Relaxed point defects in Th2N (R-3m)

Each is one defect in a periodic cell, named by the atoms that it adds and removes. Nearby atoms may have rearranged, and its site needn't be the most stable one. Unless it was free, the lattice is the bulk crystal's, which may come from another functional.

One interstitial He atom (HeN16Th32, net moment 10 μB), relaxed in r2SCAN with the lattice free:
49
Lattice="-7.3075 -4.2189 -6.1806 0.0001 -8.4379 6.1807 -7.3076 4.2191 6.1812" pbc="T T T"
Th -7.275 -10.543 -1.481
Th -5.481 -7.395 -1.456
Th -3.652 -4.267 -1.481
Th -5.477 -1.067 -1.45
Th -1.827 -1.067 -1.45
Th -9.135 -7.402 -1.433
Th -7.302 -4.228 -1.433
Th -12.792 -1.067 -1.433
Th -9.127 -1.068 -1.433
Th -10.959 -4.232 -1.296
N -9.111 -9.507 -0.007
N -10.959 -6.339 0.022
N -7.314 -6.337 -0.018
N -12.783 -3.179 0.022
N -9.135 -3.179 0.022
N -5.467 -3.196 -0.007
N -10.959 -0.023 -0.017
N -3.652 -0.013 0.058
Th -3.652 -2.225 1.381
Th -7.283 -8.44 1.45
Th -9.121 -5.294 1.497
Th -5.477 -5.312 1.45
Th -10.959 -2.109 1.498
Th -7.305 -2.122 1.455
He -3.652 -0.013 2.547
Th -10.959 -6.345 4.726
Th -7.336 -6.324 4.7
Th -3.652 -6.344 4.731
Th -9.13 -3.176 4.726
Th -5.476 -3.183 4.748
Th -7.309 -0.009 4.748
N -14.603 -8.433 6.174
N -7.316 -8.433 6.174
N -12.758 -5.271 6.163
N -9.16 -5.271 6.163
N -5.5 -5.287 6.174
N -10.959 -2.155 6.163
N -7.297 -2.118 6.163
N -9.143 1.024 6.174
Th -12.765 -7.383 7.631
Th -9.153 -7.383 7.631
Th -5.567 -7.345 7.562
Th -1.737 -7.346 7.562
Th -10.959 -4.232 7.645
Th -7.327 -4.221 7.631
Th -3.652 -4.233 7.635
Th -9.134 -1.092 7.631
Th -7.306 2.097 7.635
Th -5.49 -1.075 7.678
